Relaxed surfaces of Ba4La4AlTi7N3O21 (P1)

Miller indices refer to the conventional cell with roughly a = 5.6 Å, b = 5.6 Å, c = 19.3 Å, alpha = 89.6°, beta = 73.4°, gamma = 120.3°. A slab's termination, or an adsorbate's site, needn't be the most stable one. Unless it was free, the lattice is the bulk crystal's, which may come from another functional.

A (1-10) slab (3 Al, 12 Ba, 12 La, 9 N, 63 O and 21 Ti atoms), relaxed in r2SCAN with the first 50 atoms held:
120
Lattice="5.5806 0 0 -0.0512 18.4815 0 0 0 30.1487" pbc="T T F"
Ti 2.88 0.78 12.135
Al 5.541 10.078 12.188
O 1.091 1.966 12.593
O 3.994 11.182 12.595
O 2.806 6.802 12.727
O 0.056 15.996 12.733
Ba 5.55 6.719 12.777
Ba 2.746 15.871 12.799
O 1.227 11.284 12.947
O 3.956 2.17 13.003
Ti -0.005 3.244 13.518
Ti 2.743 12.409 13.551
O 1.432 4.551 13.893
O 4.222 13.751 13.915
O 2.545 0.073 14.015
O 4.176 4.656 14.018
La 2.754 9.21 14.001
O 5.343 9.329 14.001
O 1.374 13.797 14.032
La -0.019 18.38 14.031
Ti 2.768 5.8 14.621
Ti 5.512 14.993 14.637
O 4.177 16.366 15.038
O 1.325 7.174 15.072
N 0.116 2.449 15.169
La 2.816 2.42 15.225
O 4.057 7.231 15.181
N 2.901 11.611 15.166
La -0.026 11.674 15.243
O 1.31 16.407 15.193
Ti 5.545 8.396 15.819
Ti 2.695 17.601 15.856
O 4.293 0.336 16.17
O 1.437 9.615 16.238
O 2.685 4.976 16.271
O 5.476 14.169 16.282
Ba 5.543 5.006 16.413
Ba 2.738 14.179 16.429
N 1.557 0.487 16.571
O 4.266 9.715 16.57
Ti 0.076 1.567 16.962
Al 2.737 10.865 17.015
O 3.868 2.753 17.419
O 1.19 11.969 17.422
Ba 2.746 7.506 17.603
O 0.002 7.589 17.553
Ba 5.522 16.658 17.626
O 2.833 16.783 17.56
O 1.152 2.957 17.829
O 4.004 12.071 17.774
O 2.67 1.077 7.745
O 5.42 10.276 7.758
Ba 2.762 6.074 7.93
Ba 5.517 15.244 7.929
O 0.029 6.255 8.081
O 2.847 15.481 8.073
Ti 2.806 2.565 8.718
O 4.218 3.821 8.753
Ti -0.019 11.759 8.755
O 1.412 13.017 8.776
O 1.391 3.804 8.93
O 4.156 12.998 8.959
La 2.812 17.693 9.225
O 5.342 17.788 9.243
La 0.036 8.518 9.286
O 2.549 8.601 9.301
Ti 5.553 5.064 9.518
Ti 2.701 14.278 9.532
O 4.086 6.36 10.225
O 1.317 15.53 10.199
N 2.944 1.722 10.346
O 1.35 6.37 10.358
N 0.129 10.898 10.358
O 4.14 15.589 10.372
La 0.015 1.673 10.504
La 2.736 10.946 10.564
Ti 2.776 7.604 10.945
Ti 5.502 16.817 10.944
O 5.47 4.076 11.276
O 2.675 13.296 11.285
O 1.492 18.036 11.366
O 4.258 8.835 11.454
Ba 2.758 4.275 11.56
Ba 5.526 13.473 11.575
O 1.46 8.938 11.776
N 4.308 18.21 11.75
Ti 2.778 4.15 18.358
Ti 0.042 13.312 18.394
La 5.515 10.059 18.641
O 4.251 5.32 18.69
O 1.445 14.58 18.721
La 2.757 0.697 18.76
O 5.252 0.8 18.798
O 2.502 10.022 18.756
O 1.421 5.423 18.895
O 4.197 14.523 19.023
Ti 5.488 6.664 19.637
Ti 2.679 15.882 19.678
N 0.34 12.375 19.911
N 2.985 3.319 20.033
La 5.545 3.328 19.957
O 4.002 7.826 20.024
O 1.335 17.149 19.963
O 1.283 7.969 20.119
La 2.915 12.627 20.133
O 4.127 17.13 20.149
Ti 2.651 9.301 20.434
Ti 5.433 0.08 20.517
O 1.435 1.228 20.792
O 4.223 10.349 20.775
O 5.454 5.571 21.066
O 2.567 14.847 21.148
N 4.433 1.304 21.401
O 1.494 10.445 21.388
Al 5.52 11.399 21.439
Ba 2.675 5.708 21.518
Ba 5.432 14.893 21.541
Ti 2.792 2.249 21.603
O 4.623 12.636 22.233
O 2.424 3.511 22.744

A (102) slab (3 Al, 12 Ba, 12 La, 9 N, 63 O and 21 Ti atoms), relaxed in r2SCAN with the first 48 atoms held:
120
Lattice="5.6236 0 0 0.3071 18.5438 0 0 0 29.9896" pbc="T T F"
O 1.334 7.792 12.321
O 4.293 17.087 12.29
O 2.782 3.274 12.542
Ba 5.566 3.285 12.532
O 5.743 12.45 12.511
Ba 2.898 12.49 12.513
O 4.121 7.807 12.674
O 1.419 17.092 12.748
Al 5.605 6.599 13.116
Ti 2.944 15.897 13.243
O 4.415 14.611 13.417
O 1.427 5.434 13.549
Ba 2.691 0.772 13.74
O 2.723 9.873 13.727
Ba 5.644 9.955 13.718
O 5.389 0.625 13.829
N 4.203 5.404 13.897
N 1.549 14.606 13.858
Ti 2.851 4.269 14.285
Ti 5.807 13.458 14.296
O 1.167 2.829 14.943
O 0.193 7.35 14.918
La 2.795 7.437 14.911
O 4.116 12.057 14.913
O 4.082 2.843 15.043
O 1.397 12.074 15.02
N 3.189 16.601 14.962
La 5.798 16.778 14.952
Ti 5.512 1.63 15.503
Ti 2.857 10.85 15.517
O 4.174 9.417 16
O 5.375 14.281 15.976
O 1.244 0.199 16.071
La 5.589 4.948 16.117
O 2.477 5.011 16.1
O 1.39 9.419 16.146
La 2.926 14.224 16.15
O 4.08 0.183 16.211
Ti 5.619 8.226 16.688
Ti 2.971 17.547 16.651
O 4.089 6.918 17.095
O 1.425 16.213 17.063
Ba 2.697 2.411 17.305
O 5.538 2.4 17.316
O 2.874 11.575 17.285
Ba 5.654 11.616 17.287
O 1.253 6.933 17.447
O 4.174 16.218 17.522
O 5.543 17.853 7.415
O 2.006 8.585 7.997
Ti 5.807 16.543 8.523
Ba 2.767 10.822 8.638
Ba 5.477 1.51 8.661
Al 2.819 7.257 8.728
O 1.609 15.308 8.66
O 4.358 6.35 8.797
O 2.638 1.328 9.11
O 5.481 10.664 9.061
N 4.277 15.666 9.258
N 1.464 6.211 9.403
Ti 2.962 14.441 9.625
Ti 5.634 5.196 9.674
O 4.022 3.701 10.035
La 0.184 8.418 9.989
O 1.172 3.584 10.128
O 1.433 12.881 10.058
N 0.511 17.53 10.131
O 4.238 13.014 10.177
La 3.044 17.72 10.231
O 3.255 8.164 10.257
Ti 2.702 2.518 10.5
Ti 5.678 11.746 10.509
O 1.499 10.253 11.136
O 4.167 1.08 11.267
La 5.745 15.012 11.317
O 2.574 15.115 11.299
La 2.814 5.792 11.426
O 5.33 5.773 11.419
O 4.273 10.342 11.431
O 1.365 1.058 11.492
Ti 2.919 9.154 11.839
Ti 5.86 18.455 11.77
Al 2.728 5.727 17.799
Ti 5.68 15.026 17.908
O 1.503 13.739 18.309
O 4.144 4.574 18.392
Ba 2.766 9.157 18.431
Ba 5.745 18.492 18.488
O 5.451 8.88 18.589
N 1.331 4.572 18.698
N 4.301 13.76 18.656
O 2.784 18.173 18.716
Ti 5.628 3.372 19.069
Ti 2.947 12.588 19.087
La 5.529 6.594 19.459
O 2.973 6.609 19.61
La 2.904 16.021 19.589
O 1.287 11.08 19.725
N 0.332 15.819 19.708
O 3.952 1.838 19.755
O 4.125 11.163 19.826
O 1.186 1.956 19.851
Ti 2.632 0.776 20.527
Ti 5.586 10.044 20.499
La 2.818 4.066 20.739
O 5.188 4.087 20.845
O 2.544 13.304 20.831
La 5.766 13.425 20.802
O 1.244 8.494 20.982
O 4.239 17.802 21.051
Ti 2.729 7.44 21.24
O 4.113 8.639 21.241
Ti 5.724 16.708 21.325
O 1.496 17.928 21.286
O 2.66 1.842 22.035
O 5.624 11.049 22.018
Ba 5.466 1.697 22.11
Ba 2.792 10.925 22.094
O 2.585 5.953 22.188
O 5.558 15.193 22.289

A (104) slab (3 Al, 12 Ba, 12 La, 9 N, 63 O and 21 Ti atoms), relaxed in r2SCAN with the first 64 atoms held:
120
Lattice="5.6236 0 0 0.4202 22.4257 0 0 0 28.1043" pbc="T T F"
O 4.415 6.999 11.847
O 4.293 9.72 11.882
O 4.509 20.898 11.9
O 4.174 1.2 11.974
O 4.602 18.241 12.007
O 1.39 1.14 12.106
Ti 2.857 2.702 12.146
O 4.116 4.051 12.113
Ti 0.215 11.102 12.076
O 4.419 12.431 12.06
Al 3.157 19.48 12.111
Ti 6.039 22.255 12.088
O 1.397 4.021 12.218
Ti 0.183 5.581 12.151
N 1.549 6.806 12.244
Ti 2.944 8.237 12.237
O 1.631 12.357 12.181
Ti 3.063 13.968 12.156
O 4.343 15.291 12.159
Ti 0.403 16.874 12.177
O 1.673 20.761 12.225
O 1.419 9.529 12.298
O 1.634 15.261 12.256
N 1.755 18.066 12.31
O 5.375 5.61 14.023
O 2.874 2.606 14.055
Ba 5.654 2.641 14.074
N 3.189 8.142 14.093
Ba 2.999 11.119 14.143
O 3.089 13.893 14.124
Ba 5.873 13.907 14.119
La 3.141 16.709 14.123
O 5.652 16.773 14.135
O 3.369 19.393 14.061
La 5.971 19.475 14.092
O 5.899 22.182 14.058
Ba 3.196 22.261 14.084
La 2.926 5.486 14.155
La 0.174 8.306 14.158
O 5.696 10.948 14.161
O 1.546 4.176 15.795
O 1.425 6.897 15.829
O 1.641 18.075 15.847
O 1.726 20.802 15.921
Ti 2.971 8.279 16.023
O 1.551 9.608 16.007
O 1.734 15.418 15.954
Ti 3.171 19.432 16.036
O 1.248 1.228 16.061
Ti 2.938 2.758 16.099
O 4.387 9.534 16.128
Ti 5.819 11.145 16.103
O 1.474 12.468 16.107
Ti 3.158 14.051 16.124
Al 5.912 16.657 16.058
O 4.565 20.742 16.053
Ti 6.032 22.304 16.093
O 4.153 1.198 16.165
N 4.304 3.983 16.191
Ti 5.699 5.413 16.184
O 4.174 6.706 16.246
O 4.389 12.438 16.203
O 4.428 17.938 16.173
N 4.51 15.243 16.257
O 1.547 9.573 7.875
O 5.651 12.515 7.855
O 1.289 3.894 8.049
O 4.215 3.927 8.142
O 2.868 1.035 8.154
O 1.374 6.739 8.175
Ti 2.774 2.847 8.271
Ti 5.693 5.556 8.286
O 4.302 6.904 8.31
Ti 2.991 8.446 8.305
Ti 5.809 10.831 8.263
N 4.226 9.773 8.493
Ba 5.866 13.917 9.985
Ba 5.589 2.603 10.068
O 5.718 5.382 10.112
Ba 2.883 5.516 10.096
La 5.76 8.319 10.145
O 2.591 8.371 10.112
N 0.483 10.981 10.15
O 2.697 2.663 10.154
Ba 3.153 16.728 10.183
O 0.372 16.915 10.193
O 2.859 19.608 10.184
O 0.657 22.043 10.166
La 3.098 22.262 10.168
La 3.035 11.178 10.294
O 2.964 13.756 10.257
La 0.492 19.467 10.42
La 0.124 2.699 18.041
O 2.51 2.783 17.975
N 0.372 5.291 18.033
O 2.693 13.926 17.99
O 0.599 16.611 17.974
La 3.035 16.636 18.014
Ba 5.956 19.349 17.997
O 3.027 19.373 17.964
Ba 3.197 22.208 17.998
O 6.029 22.236 17.988
La 2.9 5.515 18.075
O 2.756 8.097 18.124
O 0.246 11.045 18.094
Ba 3.026 11.038 18.106
La 0.263 14.071 18.05
Ba 5.653 8.307 18.204
O 4.206 6.455 19.849
O 4.496 12.636 19.763
Al 3.101 13.737 19.768
Ti 0.113 5.483 19.917
O 3.566 15.411 19.859
Ti 2.751 8.321 19.996
Ti 0.371 11.394 19.953
O 5.557 3.686 20.101
O 4.149 9.361 20.132
O 1.447 9.624 20.119
N 1.591 12.655 20.052
O 1.585 6.575 20.173

A (103) slab (3 Al, 12 Ba, 12 La, 9 N, 63 O and 21 Ti atoms), relaxed in r2SCAN with the first 44 atoms held:
120
Lattice="5.6236 0 0 -2.4481 19.996 0 0 0 28.8535" pbc="T T F"
Ti 3.084 16.755 12.017
O 1.538 15.362 12.1
O 3.062 5.279 12.327
La 0.04 5.365 12.341
O -1.336 15.257 12.546
O 1.66 12.688 12.603
Ti 0.189 13.978 12.741
O -0.278 2.725 12.917
La 2.834 2.66 12.918
N -1.206 12.578 13.03
Ti 3.051 11.358 13.181
O 1.361 9.85 13.446
O 0.334 19.895 13.474
Ba 3.118 19.908 13.467
O 4.266 9.842 13.555
Ti 0.102 8.534 13.744
O 1.419 7.028 13.872
O 4.258 6.995 14.013
Ba 0.243 17.18 14.04
O 2.941 17.016 14.092
O 1.334 4.34 14.338
Ti 2.863 5.707 14.255
N 0.434 14.252 14.579
La 3.043 14.425 14.611
O 4.121 4.27 14.684
Al -0.018 2.991 14.824
O 1.427 1.756 14.967
O 2.62 11.756 15.01
La 0.171 11.66 15.164
N 4.203 1.645 15.299
Ti 2.851 0.449 15.404
O 0.119 8.817 15.634
Ba 2.898 8.855 15.646
O -1.281 18.89 15.699
O 1.634 18.88 15.799
Ti 3.063 17.592 15.957
O 2.723 6.024 16.2
Ba 0.02 6.107 16.21
O -1.204 16.067 16.166
O 1.631 16.018 16.299
Ti 0.215 14.767 16.444
O -1.33 13.374 16.527
O 0.193 3.291 16.754
La 2.795 3.377 16.768
O 2.875 17.287 7.572
O 0.281 6.881 8.032
O -1.184 14.451 8.154
La 2.71 7.081 8.303
Ti 3.055 15.727 8.325
O 2.629 4.71 8.496
La 0.116 4.594 8.847
Ti 0.22 13.415 8.837
N 1.482 14.73 8.765
Ba 2.833 1.923 9.035
O 0.019 2.059 9.003
O -1.36 11.747 9.016
O 1.54 11.894 9.119
O 4.156 8.909 9.256
O 1.488 8.946 9.39
Ti 2.932 10.648 9.363
Ba 3.104 19.077 9.378
Ti 0.001 7.805 9.707
O 0.203 18.946 9.685
O 4.22 6.258 10.042
N 3.359 16.254 10.142
O 1.452 6.275 10.294
La 0.275 16.443 10.255
Al 2.842 4.927 10.491
O 4.216 3.667 10.6
O -0.173 13.704 10.617
La 3.002 13.674 10.722
N 1.394 3.638 10.85
Ti 0.084 2.324 10.954
O 4.041 0.882 11.184
Ba 0.134 10.84 11.174
O 2.976 10.774 11.18
O 1.324 0.861 11.285
Ti 0.318 19.54 11.471
O -0.04 8.08 11.689
O 1.674 18.052 11.724
Ba 2.861 8.088 11.819
O -1.128 18.014 11.884
O -1.227 10.698 17.009
O 1.415 13.286 16.975
Ti 2.932 11.978 17.14
O 2.493 0.77 17.273
La -0.04 0.746 17.383
N 1.548 10.611 17.424
Ti 0.18 9.36 17.655
O 4.144 7.897 17.931
O 3.085 17.875 17.918
Ba 0.268 17.886 17.982
O 1.377 7.908 18.053
Ti 2.867 6.505 18.278
O 4.157 5.087 18.364
O 1.414 5.108 18.483
O 0.001 14.999 18.527
Ba 2.9 15.206 18.57
O 4.113 2.375 18.811
Ti 0.05 3.673 18.855
Al 2.747 0.941 19.042
N 3.223 12.227 18.991
La 0.138 12.451 18.998
O 1.477 2.409 19.072
O 1.687 19.743 19.323
O -0.231 9.864 19.448
La 2.986 9.713 19.5
N -1.141 19.701 19.525
Ti 3.203 18.53 19.709
Ba 0.037 6.885 20.09
O 2.863 6.858 20.122
O -1.323 16.824 20.21
Ti 0.008 15.558 20.328
O 1.395 16.63 20.264
Ba 2.845 4.097 20.601
O -0.088 4.26 20.565
O 1.447 13.743 20.553
Ti 2.974 12.785 20.799
O -1.163 13.881 20.842
O 2.796 11.066 21.348
